Relaxed structures: amorphous W58B29Co13

A learned potential made each cell by melting and quenching, and DFT then relaxed it at 0 K.

A cell of the glass, with its volume free (29 B, 13 Co and 58 W atoms), relaxed in r2SCAN:
100
Lattice="10.7631 0 0 0 10.7631 0 0 0 10.7631" pbc="T T T"
W 5.331 8.125 0.133
W 5.363 5.066 0.283
W 6.659 10.745 0.318
W 0.754 0.775 0.403
W 9.394 9.477 0.366
W 8.914 4.374 0.63
B 2.992 8.202 0.645
B 1.101 5.595 0.741
W 6.698 2.646 0.757
W 3.545 10.424 0.772
Co 10.35 6.918 1.032
B 10.276 2.585 1.459
B 6.481 6.592 1.663
W 8.736 0.918 1.78
Co 1.594 2.512 1.831
B 4.781 3.085 1.804
Co 1.94 6.847 1.935
W 3.1 4.505 2.015
W 7.366 8.665 2.039
B 5.377 9.812 1.99
W 1.042 9.207 2.068
W 4.326 7.137 2.214
B 1.983 0.541 2.301
B 9.617 8.262 2.322
W 0.339 4.512 2.64
Co 3.569 1.737 2.655
W 6.218 4.569 2.827
W 8.567 6.155 2.753
W 6.025 1.141 2.933
B 9.694 9.948 2.917
W 8.558 3.235 3.08
W 0.078 1.355 3.426
W 3.524 10.025 3.43
W 0.24 7.02 3.752
B 2.381 8.098 3.814
Co 4.565 3.452 4.019
W 6.377 6.872 4.106
B 4.377 7.958 4.205
B 2.157 0.85 4.28
W 1.999 3.116 4.308
B 9.694 5.029 4.301
W 6.005 9.528 4.282
W 3.235 5.925 4.391
W 8.802 8.467 4.427
W 8.337 0.538 4.455
B 7.777 4.829 4.652
W 0.739 9.767 4.742
W 6.809 2.684 5.062
W 4.116 1.25 5.29
W 10.14 3.137 5.433
B 1.673 7.573 5.51
B 10.184 0.841 5.615
B 7.618 9.623 5.718
W 0.837 5.365 5.773
B 4.91 7.311 5.858
B 10.654 7.884 5.854
W 3.463 8.966 5.881
W 8.895 6.297 5.976
W 3.418 3.862 6.248
W 5.813 5.306 6.291
Co 6.874 7.95 6.46
W 6.403 0.185 6.736
W 1.342 1.159 6.719
Co 7.886 4.113 6.69
W 9.518 9.781 6.75
W 3.086 6.618 7.216
W 8.794 1.797 7.295
W 5.736 2.559 7.434
Co 3.768 10.732 7.368
W 1.329 9.262 7.519
B 7.691 6.025 7.865
Co 3.258 2.178 8.005
W 10.735 6.931 7.975
W 1.605 4.181 8.2
W 9.698 4.463 8.406
B 10.717 2.467 8.472
W 5.648 6.813 8.513
Co 8.304 7.959 8.529
W 4.301 4.484 8.637
Co 5.967 9.256 8.577
Co 10.68 0.387 8.796
B 1.887 7.341 8.793
W 8.073 10.498 8.845
B 10.061 9.076 8.858
B 1.532 2.014 9.101
W 7.163 4.2 9.125
W 3.563 8.763 9.067
Co 2.321 0.233 9.292
B 6.936 1.834 9.343
W 4.864 0.697 9.389
B 5.424 2.896 9.682
B 9.897 7.55 9.927
W 9.049 1.958 10.143
B 10.421 5.819 10.104
W 1.136 8.824 10.221
B 7.342 8.773 10.188
W 3.019 6.16 10.311
W 0.702 3.689 10.598
W 7.868 6.592 10.58
W 3.394 2.591 10.67

A cell of the glass, with its volume free (29 B, 13 Co and 58 W atoms), relaxed in r2SCAN:
100
Lattice="10.7419 0 0 0 10.7419 0 0 0 10.7419" pbc="T T T"
W 2.491 5.455 0.012
W 5.927 8.246 0.031
B 4.173 3.736 0.141
W 1.909 0.136 0.294
W 10.624 4.1 0.39
B 8.196 0.007 0.758
B 4.111 0.58 0.995
W 8.152 5.429 1.049
Co 10.37 9.567 1.138
W 8.036 2.294 1.223
W 2.425 2.767 1.186
B 6.341 4.266 1.231
B 4.114 6.994 1.186
W 1.552 7.797 1.458
W 5.334 2.303 1.611
W 8.249 8.175 1.605
W 3.75 9.177 1.84
W 0.066 1.26 2.076
W 6.244 10.255 2.144
Co 10.225 6.331 2.236
W 4.427 4.814 2.261
B 1.411 10.038 2.343
W 1.601 4.961 2.586
Co 8.726 0.048 2.651
Co 9.687 3.958 2.744
W 5.998 7.459 2.849
W 3.292 0.867 3.062
W 10.267 8.726 3.246
B 3.123 3.231 3.268
W 7.132 3.956 3.319
B 8.936 2.021 3.35
B 1.087 6.944 3.542
W 3.464 6.916 3.476
B 1.15 0.351 3.812
B 4.756 2.803 3.792
W 6.652 1.279 3.985
W 8.411 6.218 3.98
W 1.007 2.709 4.07
W 7.726 9.181 4.239
W 2.046 9.018 4.269
Co 10.733 5.386 4.519
Co 5.763 5.553 4.636
W 4.802 9.574 4.605
B 4.485 1.361 4.946
W 9.941 0.364 5.005
W 3.537 4.517 5.11
W 9.169 3.256 5.245
W 2.498 0.555 5.645
W 9.905 8.037 5.632
W 5.997 3.086 5.733
B 7.422 4.904 5.732
B 2.219 2.775 5.757
W 1.685 6.76 5.801
W 4.338 7.248 5.943
B 6.566 9.625 6.095
W 7.001 7.32 6.246
B 8.326 9.415 6.44
W 7.734 0.908 6.518
B 3.446 9.339 6.511
W 9.39 5.604 6.745
W 5.1 0.409 6.847
W 1.193 4.432 6.753
W 0.582 1.766 6.982
W 1.052 9.171 6.96
W 3.733 2.79 7.202
B 10.096 3.534 7.401
W 5.777 4.996 7.588
B 3.017 7.991 7.624
W 7.973 3.443 7.702
B 5.994 2.27 7.914
W 9.792 10.507 7.934
W 3.193 5.667 8.054
W 9.166 7.798 8.102
W 2.538 0.052 8.327
Co 5.063 7.447 8.326
W 6.958 9.354 8.259
Co 1.18 6.971 8.405
B 6.925 7.053 8.723
Co 4.629 9.703 8.752
B 9.822 4.546 8.909
Co 10.078 2.513 9.115
B 4.251 3.992 9.14
B 0.69 0.987 9.199
W 8.01 1.204 9.215
B 0.862 5.095 9.173
Co 8.025 5.49 9.233
W 1.917 3.061 9.251
W 4.148 1.684 9.716
W 0.47 9.063 9.675
W 6.403 3.305 9.953
B 8.628 3.623 10.048
W 3.084 8.068 9.968
Co 8.535 9.349 10.149
B 8.023 7.288 10.201
W 5.274 5.735 10.351
W 10.337 6.671 10.424
W 6.134 0.229 10.48
Co 9.965 0.559 10.507
B 3.956 10.112 10.483
B 0.587 1.998 10.736

A cell of the glass, with its volume free (29 B, 13 Co and 58 W atoms), relaxed in r2SCAN:
100
Lattice="10.771 0 0 0 10.771 0 0 0 10.771" pbc="T T T"
W 0.736 10.445 0.001
B 5.399 0.644 0.112
W 9.485 6.243 0.135
W 4.039 2.813 0.288
Co 2.659 5.193 0.438
W 8.774 9.261 0.392
B 9.565 0.86 0.584
B 2.447 1.093 0.772
B 0.852 6.06 0.845
Co 6.676 3.19 1.01
W 6.79 7.193 0.988
Co 0.205 7.973 1.049
Co 4.947 5.063 1.192
W 5.958 9.596 1.408
B 6.33 1.301 1.62
Co 4.286 0.8 1.806
W 0.139 4.099 1.756
W 3.882 7.782 1.883
W 8.015 5.154 2.085
W 0.213 1.281 2.161
B 3.267 4.24 2.18
W 8.566 2.369 2.291
W 2.343 10.073 2.254
Co 8.708 7.758 2.466
W 8.001 10.664 2.562
B 6.012 5.456 2.746
B 1.562 8.074 2.823
W 10.538 9.486 2.763
W 2.43 2.286 2.891
W 5.167 3.005 2.985
B 4.525 9.802 3.007
B 5.845 0.61 3.117
W 10.723 6.412 3.062
W 4.099 5.81 3.67
W 6.415 7.436 3.744
B 2.079 6.785 3.787
B 9.586 0.759 3.916
Co 8.869 4.087 3.904
W 1.807 4.505 4.242
W 3.981 0.73 4.474
W 3.375 8.633 4.512
W 0.987 0.121 4.671
B 10.418 4.887 4.743
W 6.256 9.915 4.668
W 10.693 2.624 4.833
W 6.511 4.502 4.76
W 8.919 9.318 4.781
W 8.763 6.547 4.922
W 7.705 1.864 5.045
W 0.729 8.087 5.146
B 2.216 2.225 5.319
B 5.455 2.499 5.287
B 9.652 0.668 5.69
Co 2.547 6.439 5.791
W 4.127 4.248 5.88
W 4.979 7.082 5.99
B 5.801 1.018 6.146
W 8.778 4.17 6.346
B 9.806 7.648 6.566
Co 3.867 1.69 6.674
W 2.336 10.099 6.722
B 9.332 1.98 6.842
W 0.25 5.567 6.797
W 7.501 8.341 6.793
W 4.985 9.764 6.935
Co 0.656 1.338 6.957
W 10.136 9.74 7.059
W 7.673 0.265 7.28
W 1.94 3.475 7.297
B 8.785 6.341 7.275
W 6.624 5.488 7.362
W 1.261 7.79 7.848
B 5.658 7.671 8.065
Co 10.273 3.258 8.21
W 3.178 5.855 8.193
W 7.588 2.786 8.302
Co 3.698 8.366 8.347
W 4.705 3.5 8.357
B 0.871 10.458 8.453
B 9.991 6.668 8.616
W 5.315 1.008 8.662
B 8.94 4.963 8.796
B 8.505 9.521 8.795
W 2.524 1.182 8.955
B 2.221 9.583 9.028
W 9.882 0.921 9.071
W 7.801 7.24 9.174
Co 10.223 8.554 9.409
W 6.265 9.422 9.417
B 2.774 3.914 9.463
W 0.714 5.151 9.488
B 6.077 2.623 9.977
W 6.716 4.837 10.025
B 4.328 4.956 9.974
W 4.771 7.122 10.211
W 7.562 0.912 10.437
W 2.059 7.719 10.43
W 1.2 2.718 10.553
W 9.174 3.361 10.589
W 3.7 9.987 10.565

A cell of the glass, with its volume free (29 B, 13 Co and 58 W atoms), relaxed in r2SCAN:
100
Lattice="10.75 0 0 0 10.75 0 0 0 10.75" pbc="T T T"
W 8.433 3.142 0.084
W 10.033 8.887 0.175
W 4.709 9.044 0.333
W 5.512 4.588 0.437
W 9.718 6.181 0.369
W 3.215 6.746 0.496
W 8.597 0.531 0.56
Co 1.912 2.708 0.594
W 1.964 9.245 0.659
Co 1.187 5.098 0.779
B 3.18 4.41 0.872
B 10.611 3.107 0.979
B 0.999 7.202 1.13
W 3.695 0.562 1.428
W 6.289 2.124 1.502
Co 7.854 5.311 1.633
W 0.491 0.717 1.876
W 5.801 7.064 1.959
B 4.271 5.435 2.077
W 6.625 9.96 2.125
B 9.204 9.801 2.151
W 8.397 7.663 2.527
W 9.069 2.928 2.727
Co 2.373 5.637 2.713
B 9.012 0.678 2.817
W 3.736 3.389 2.816
W 10.541 5.819 2.807
B 2.105 10.063 2.777
W 1.097 3.383 2.913
W 0.272 8.571 2.948
W 6.216 4.195 3.159
W 4.318 9.234 3.253
W 5.153 1.242 3.784
B 6.966 6.281 3.769
B 7.123 2.277 3.856
Co 8.535 5.076 3.98
B 0.792 10.441 4.004
W 2.6 1.078 4.115
W 4.506 6.106 4.209
W 8.533 9.846 4.298
B 8.458 1.314 4.364
B 6.14 10.187 4.356
B 2.683 4.699 4.544
W 10.652 1.61 4.577
W 1.692 6.937 4.606
Co 2.292 9.312 4.689
W 6.499 8.126 4.878
W 0.138 4.627 5.157
W 9.211 7.115 5.212
B 3.685 7.921 5.217
W 8.466 3.23 5.627
W 4.673 3.53 5.559
W 10.684 9.177 5.789
W 6.736 1.046 5.891
W 2.077 2.984 5.925
W 6.75 5.367 5.852
W 4.448 9.918 6.057
Co 9.237 0.592 6.362
B 8.324 8.938 6.379
W 1.607 0.271 6.552
Co 3.871 1.406 6.612
W 2.976 5.5 6.74
Co 0.711 6.629 6.691
B 6.585 3.129 6.836
B 6.535 9.327 6.896
W 4.947 7.238 7.006
W 2.325 8.438 7.196
W 10.464 2.702 7.285
W 9.563 5.501 7.522
B 7.667 4.254 7.607
B 1.043 4.703 7.635
B 3.71 3.268 7.717
W 7.463 7.287 7.679
B 5.981 0.061 7.816
Co 10.066 8.135 7.887
B 10.301 0.618 8.083
Co 5.533 1.996 8.168
W 5.451 4.632 8.182
W 8.009 1.71 8.467
W 8.193 9.83 8.517
W 1.89 2.16 8.598
B 8.916 3.699 8.679
B 3.209 6.871 8.676
Co 5.757 9.072 8.726
W 1.053 9.979 9.032
W 3.693 10.674 9.032
B 9.069 7.242 9.336
W 2.805 4.687 9.368
W 1.007 7.044 9.426
B 2.998 8.444 9.464
W 0.112 4.117 9.639
W 7.693 5.333 9.649
B 9.853 10.727 9.627
W 5.278 6.828 9.669
B 6.346 2.892 9.859
W 6.183 0.404 10.2
Co 10.722 1.629 10.169
W 4.169 2.461 10.284
B 2.02 0.817 10.546
W 7.418 8.252 10.621

A cell of the glass, with its volume free (29 B, 13 Co and 58 W atoms), relaxed in r2SCAN:
100
Lattice="10.7579 0 0 0 10.7579 0 0 0 10.7579" pbc="T T T"
W 9.702 9.99 0.142
W 0.496 5.508 0.342
W 0.801 2.76 0.424
W 6.982 4.086 0.44
W 3.715 0.434 0.489
B 3.082 2.686 0.552
W 4.768 5.696 0.771
W 5.092 8.703 1.03
W 2.527 7.237 1.154
W 1.333 10.324 1.231
Co 0.055 7.921 1.422
B 8.859 8.263 1.471
W 9.289 4.18 1.683
W 2.766 4.517 1.94
B 5.513 0.166 2.001
Co 10.043 1.407 1.982
B 2.38 1.997 2.003
W 4.994 2.483 2.03
B 9.485 6.502 2.008
W 7.135 6.901 2.076
W 7.638 1.469 2.173
B 3.334 9.368 2.155
W 7.365 9.562 2.503
B 7.299 3.621 2.613
Co 9.978 9.809 2.643
W 0.677 3.476 3.093
W 5.561 4.899 3.208
B 4.864 9.433 3.23
W 0.69 6.25 3.267
Co 1.056 0.969 3.41
W 3.854 7.127 3.371
W 1.544 8.931 3.447
W 3.398 0.47 3.49
B 2.946 2.791 3.483
B 6.658 2.717 3.953
W 8.777 5.75 4.127
W 8.958 3.029 4.229
W 6.045 0.416 4.259
B 7.889 7.823 4.269
B 6.598 6.481 4.394
W 9.371 0.425 4.493
Co 6 8.392 4.49
W 2.952 4.84 4.596
W 4.659 2.737 4.839
B 0.243 2.074 4.939
W 9.962 8.47 5.126
B 10.431 6.382 5.436
W 3.906 9.317 5.514
W 0.458 4.38 5.612
W 1.749 7.359 5.603
B 4.132 0.779 5.674
W 6.462 4.472 5.716
W 1.153 10.71 5.702
W 7.743 9.639 5.947
W 4.701 6.577 5.95
W 7.412 1.911 6.101
W 2.308 2.526 6.165
B 4.194 4.395 6.522
W 7.484 7.008 6.507
W 8.889 4.432 6.821
B 5.647 8.545 6.758
B 9.883 10.168 6.757
W 9.987 1.925 6.933
Co 2.508 5.383 7.081
B 2.372 9.416 7.051
W 5.801 0.118 7.191
Co 3.243 0.428 7.374
Co 0.589 8.788 7.387
W 4.948 2.588 7.501
B 1.27 1.279 7.666
W -0.001 6.304 7.763
B 5.57 7.223 8.028
B 6.867 8.932 8.057
B 3.296 3.946 8.177
W 2.955 7.631 8.151
B 8.581 6.123 8.308
W 9.066 8.367 8.284
W 8.373 0.237 8.399
W 0.866 3.852 8.379
W 6.568 5.082 8.395
Co 7.281 2.61 8.658
B 10.459 10.092 8.655
Co 4.252 5.681 8.856
B 4.507 0.819 9.058
B 1.72 5.902 9.138
W 2.634 2.087 9.18
W 4.857 9.343 9.15
W 1.898 10.265 9.184
Co 0.064 1.238 9.267
W 9.273 4.22 9.485
W 0.775 8.032 9.86
Co 6.121 6.923 10.017
W 4.921 3.053 10.082
Co 2.704 4.522 10.211
B 4.098 7.374 10.161
B 2.994 8.795 10.414
W 7.397 8.948 10.382
W 8.866 6.668 10.491
W 6.394 0.692 10.617
W 8.879 1.909 10.596

A cell of the glass, with its volume free (29 B, 13 Co and 58 W atoms), relaxed in r2SCAN:
100
Lattice="10.7536 0 0 0 10.7536 0 0 0 10.7536" pbc="T T T"
W 9.683 10.391 0.106
W 0.295 2.024 0.187
B 4.1 0.277 0.364
W 0.346 8.286 0.422
W 1.594 4.402 0.495
W 2.712 7.029 0.503
B 7.819 9.059 0.501
W 5.938 7.694 0.673
W 5.757 2.425 0.857
W 4.637 5.077 0.943
W 1.801 10.482 1.003
W 6.341 10.566 1.201
B 8.617 5.809 1.368
W 8.587 1.702 1.744
B 3.603 3.37 1.76
Co 10.657 6.189 1.761
W 4.098 9.196 1.893
B 8.424 10.21 1.85
B 7.011 6.34 2.043
B 0.153 0.977 2.137
W 8.585 8.001 2.13
W 7.324 4.068 2.169
W 4.013 1.106 2.467
W 1.793 2.437 2.612
W 10.3 3.852 2.726
W 2.23 5.218 2.806
Co 4.317 6.74 2.89
W 1.828 7.913 2.902
W 10.385 9.729 2.986
B 6.05 5.586 3.236
B 5.632 10.323 3.365
B 10.371 7.571 3.491
W 6.338 1.864 3.59
W 4.468 3.951 3.709
W 6.351 8.106 3.701
W 8.617 5.915 3.776
B 8.432 3.001 3.887
W 1.702 0.064 3.976
W 7.892 10.442 3.961
W 10.171 1.622 4.255
W 3.88 9.29 4.453
W 0.334 5.907 4.707
B 5.257 5.968 4.749
W 6.89 4.277 5.036
W 3.568 1.514 5.112
W 1.513 3.384 5.103
W 3.029 6.197 5.178
W 8.937 8.331 5.246
Co 5.772 0.155 5.359
W 1.258 8.465 5.516
B 4.963 7.449 5.564
Co 7.8 1.891 5.666
Co 10.304 10.318 5.731
B 3.534 3.774 5.865
W 9.457 3.911 5.877
Co 5.403 2.697 6.12
W 7.007 6.685 6.057
Co 1.326 1.094 6.183
B 3.555 8.207 6.239
B 9.693 1.409 6.444
B 1.285 6.516 6.742
B 0.189 2.526 6.913
W 8.016 10.544 6.899
B 4.878 0.935 6.991
W 9.783 6.538 7.036
W 5.659 9.015 6.954
B 7.158 3.245 7.065
W 4.911 5.025 7.06
Co 2.279 4.847 7.198
W 3.167 10.213 7.219
B 1.021 9.648 7.346
B 6.583 1.603 7.408
B 7.929 8.233 7.431
W 3.227 2.399 7.721
B 0.924 7.86 7.714
W 3.147 7.143 8.042
W 7.694 5.071 8.199
W 8.995 2.508 8.322
W 9.899 8.972 8.324
W 0.399 0.713 8.416
B 9.834 4.823 8.464
W 6.201 7.156 8.738
W 0.939 3.508 8.801
B 8.946 0.234 8.872
W 5.848 3.173 8.94
W 5.175 0.645 9.137
W 0.724 6.255 9.288
Co 1.759 8.861 9.273
W 7.214 9.54 9.311
Co 3.361 4.832 9.374
B 5.354 5.258 9.381
Co 2.523 0.465 9.529
W 4.212 9.085 9.834
B 4.434 6.663 9.931
Co 7.588 1.271 10.022
W 8.717 7.195 10.184
B 7.654 3.222 10.545
W 3.239 2.416 10.554
Co 6.972 5.243 10.633
W 9.529 4.353 10.681
